Relaxed structures from a DFT study of an O vacancy in a stack of monoclinic HfO2(010) between TiN(001) electrodes

They can include metastable forms and reference structures, such as a clean host or a free molecule. Learned potentials proposed many of the starting structures, and made any amorphous part.

A periodic cell (Hf56N60O111Ti60), relaxed in HSE06:
287
Lattice="10.59 0 0 3.6134 10.0883 0 0.1023 0.1834 29.9502" pbc="T T T"
N 10.06 4.474 0.02
Ti 3.906 5.824 0.029
Ti 10.385 6.566 0.012
Ti 8.657 9.081 0.039
N 9.413 0.232 0.098
Ti 7.368 0.653 0.074
N 5.3 1.075 0.095
Ti 3.299 1.355 0.061
Ti 9.679 2.35 0.115
Ti 5.72 3.177 0.098
Ti 12.06 4.127 0.108
Ti 8.033 4.891 0.067
N 5.955 5.296 0.065
N 12.414 6.149 0.053
Ti 6.274 7.394 0.072
N 10.709 8.652 0.102
N 6.578 9.473 0.051
Ti 4.47 9.803 0.102
Ti 12.692 8.237 0.212
N 7.376 0.669 2.15
N 3.267 1.497 2.096
Ti 1.216 1.922 2.117
N 9.745 2.361 2.135
Ti 7.692 2.788 2.138
N 5.636 3.19 2.125
Ti 3.578 3.63 2.086
N 1.523 4.021 2.129
Ti 10.072 4.475 2.125
N 8.004 4.878 2.126
Ti 5.955 5.297 2.14
N 3.897 5.707 2.117
N 10.371 6.555 2.142
Ti 8.314 6.975 2.14
N 6.272 7.378 2.131
Ti 4.23 7.788 2.094
N 8.619 9.068 2.146
N 4.509 9.906 2.132
Ti 9.421 0.274 2.179
Ti 5.311 1.069 2.181
Ti 12.415 6.101 2.162
N 12.733 8.234 2.157
Ti 10.642 8.642 2.19
Ti 6.595 9.469 2.158
N 9.433 0.248 4.236
N 5.323 1.089 4.242
Ti 3.257 1.518 4.216
N 1.214 1.924 4.202
Ti 9.746 2.349 4.213
N 7.693 2.772 4.24
Ti 5.642 3.215 4.197
N 3.583 3.602 4.214
Ti 1.522 4.041 4.198
N 5.949 5.285 4.235
N 4.206 7.803 4.225
N 6.569 9.49 4.24
Ti 4.492 9.892 4.227
Ti 7.403 0.68 4.281
N 10.06 4.451 4.251
Ti 8.008 4.87 4.265
Ti 3.902 5.703 4.266
N 12.431 6.128 4.252
Ti 10.369 6.547 4.307
N 8.317 6.969 4.256
Ti 6.25 7.366 4.257
Ti 12.742 8.233 4.258
N 10.681 8.66 4.269
Ti 8.639 9.047 4.269
Ti 9.449 0.254 6.311
Ti 5.318 1.106 6.301
N 3.267 1.504 6.32
Ti 1.237 1.95 6.261
N 9.749 2.348 6.314
Ti 7.672 2.784 6.333
Ti 3.58 3.591 6.318
N 1.531 4.022 6.325
N 7.998 4.866 6.348
Ti 5.948 5.272 6.347
N 3.892 5.697 6.337
N 10.374 6.553 6.343
N 6.261 7.374 6.335
Ti 4.215 7.784 6.329
N 12.745 8.235 6.33
N 8.631 9.083 6.341
Ti 6.592 9.482 6.343
N 4.523 9.908 6.309
N 7.387 0.673 6.358
N 5.628 3.191 6.373
Ti 10.067 4.456 6.395
Ti 12.415 6.116 6.364
Ti 8.329 6.965 6.391
Ti 10.656 8.649 6.388
N 1.226 1.935 8.333
Ti 12.854 8.306 8.35
Ti 8.612 9.201 8.344
Ti 4.514 9.937 8.343
Ti 7.405 0.809 8.385
N 5.332 1.089 8.437
Ti 3.251 1.55 8.384
Ti 9.81 2.265 8.353
N 7.68 2.775 8.443
N 3.541 3.58 8.448
Ti 1.552 3.951 8.373
Ti 7.905 4.746 8.379
Ti 3.912 5.647 8.371
Ti 10.43 6.528 8.35
Ti 6.165 7.368 8.367
N 4.209 7.795 8.411
N 9.466 0.249 8.461
N 12.442 6.154 8.532
N 8.355 6.966 8.522
N 10.669 8.68 8.526
N 6.58 9.476 8.521
Ti 5.569 3.139 8.566
N 10.048 4.436 8.553
N 5.931 5.272 8.56
O 3.149 1.419 10.449
O 9.95 2.252 10.448
O 4.525 9.902 10.424
O 7.734 0.636 10.521
O 3.806 5.432 10.542
O 6.392 7.365 10.466
O 12.655 8.339 10.527
O 5.275 3.31 10.616
O 12.064 4.223 10.558
O 7.979 4.94 10.564
Hf 8.331 6.925 10.647
Hf 9.987 4.159 10.721
O 10.445 6.576 10.655
O 8.59 9.004 10.679
Hf 10.659 8.951 10.673
Hf 6.443 9.556 10.743
Hf 12.619 6.288 10.816
Hf 9.718 0.327 11.122
Hf 5.755 5.216 11.219
Hf 3.312 3.192 11.352
O 5.272 6.641 12.537
O 10.964 8.985 12.746
O 9.695 4.182 12.772
O 12.665 6.173 12.8
O 8.538 6.811 12.829
O 3.342 9.086 12.839
O 6.287 9.351 12.799
O 9.452 1.401 12.887
O 4.105 1.777 12.878
O 6.737 4.285 12.86
O 1.894 3.295 12.978
Hf 5.433 3.026 13.817
Hf 4.797 7.995 13.757
Hf 10.753 2.803 13.886
Hf 9.913 7.815 13.973
Hf 8.224 5.029 14.09
Hf 3.746 0.283 14.239
Hf 2.798 4.985 14.192
Hf 12.754 9.985 14.271
O 5.559 1.156 14.828
O 9.975 6.094 14.907
O 4.46 6.18 14.912
O 10.791 1.06 14.963
O 8.6 8.826 15.135
O 4.172 3.673 15.339
O 9.419 3.692 15.319
O 6.812 3.779 15.326
O 11.275 8.741 15.34
O 5.985 8.855 15.316
O 1.439 3.748 15.379
O 3.341 8.73 15.449
O 7.273 6.251 15.546
O 8.169 1.143 15.673
O 2.822 1.225 15.687
O 12.578 6.145 15.764
Hf 5.542 5.198 16.309
Hf 6.47 0.136 16.352
Hf 10.872 5.122 16.449
Hf 4.743 10.148 16.462
Hf 8.146 2.871 16.818
Hf 7.314 7.899 16.78
Hf 2.858 2.907 16.877
Hf 12.634 7.856 16.867
O 1.166 1.813 17.544
O 6.438 1.815 17.488
O 5.615 6.887 17.469
O 10.882 6.856 17.529
O 8.759 9.279 17.76
O 9.579 4.235 17.871
O 4.297 4.277 17.851
O 3.472 9.296 17.927
O 6.133 9.3 17.947
O 1.643 4.262 17.997
O 6.942 4.262 17.953
O 11.405 9.296 17.963
O 3.808 1.831 18.316
O 9.07 1.812 18.324
O 8.24 6.853 18.283
O 2.963 6.851 18.361
Hf 5.537 2.902 18.984
Hf 10.799 2.87 19.014
Hf 4.693 7.905 19.016
Hf 9.955 7.928 18.979
Hf 8.224 5.114 19.423
Hf 7.399 10.188 19.413
Hf 12.672 10.174 19.431
Hf 2.953 5.124 19.459
O 5.53 1.149 20.089
O 10.787 1.146 20.097
O 4.692 6.168 20.094
O 9.957 6.191 20.096
O 1.518 3.743 20.481
O 6.82 3.735 20.474
O 9.45 3.738 20.546
O 5.954 8.809 20.452
O 8.603 8.807 20.521
O 11.242 8.795 20.483
O 4.18 3.745 20.564
O 3.313 8.789 20.55
O 2.876 1.139 20.899
O 7.296 6.19 20.879
O 12.635 6.188 20.94
O 8.162 1.137 20.963
Hf 1.119 0.139 21.58
Hf 5.617 5.123 21.601
Hf 10.886 5.139 21.569
Hf 10.042 10.211 21.602
Hf 2.892 2.836 22.047
Hf 7.311 7.901 21.985
Hf 12.623 7.929 22.02
Hf 8.226 2.842 22.108
O 1.169 1.845 22.698
O 10.934 6.826 22.743
O 5.588 6.871 22.701
O 6.47 1.788 22.825
O 9.613 4.322 23.025
O 3.444 9.38 23.043
O 1.749 4.241 23.114
O 6.946 4.234 23.112
O 4.322 4.263 23.109
O 6.126 9.321 23.069
O 8.73 9.327 23.08
O 11.404 9.291 23.117
O 8.26 6.851 23.428
O 3.752 1.82 23.605
O 9.276 1.82 23.557
O 2.961 6.951 23.579
Hf 10.885 3.035 24.223
Hf 9.939 7.898 24.168
Hf 4.705 8.097 24.155
Hf 5.467 2.892 24.281
Hf 8.174 5.149 24.606
Hf 3.005 5.205 24.552
Hf 7.354 10.062 24.619
Hf 12.607 10.098 24.654
O 5.202 1.235 25.532
O 11.876 4.818 25.485
O 4.717 6.57 25.545
O 9.381 3.783 25.64
O 6.806 3.9 25.621
O 9.616 6.349 25.592
O 8.567 8.72 25.604
O 11.144 8.881 25.57
O 5.868 9.057 25.611
O 0.936 1.886 25.681
O 4.152 3.972 25.74
O 3.309 8.879 25.683
O 7.985 1.331 25.8
Hf 10.003 10.144 26.644
Hf 6.03 5.426 26.919
Hf 10.532 4.859 27.057
Hf 7.913 2.862 27.246
Hf 8.489 7.261 27.244
Hf 4.588 8.145 27.21
Hf 1.162 1.834 27.677
Hf 3.717 3.756 27.816
O 8.12 5.061 27.755
O 6.436 7.355 27.77
O 3.187 1.828 27.859
O 9.875 2.807 27.914
O 5.833 3.527 27.92
O 1.639 4.039 27.916
O 4.136 5.927 27.881
O 10.371 6.642 27.957
O 8.913 9.141 28.009
O 4.508 9.985 27.964
O 7.318 1.081 28.087
N 4.277 7.994 29.797
N 1.284 2.062 29.926
N 7.805 2.973 29.922
N 3.686 3.795 29.922
N 8.42 7.151 29.916
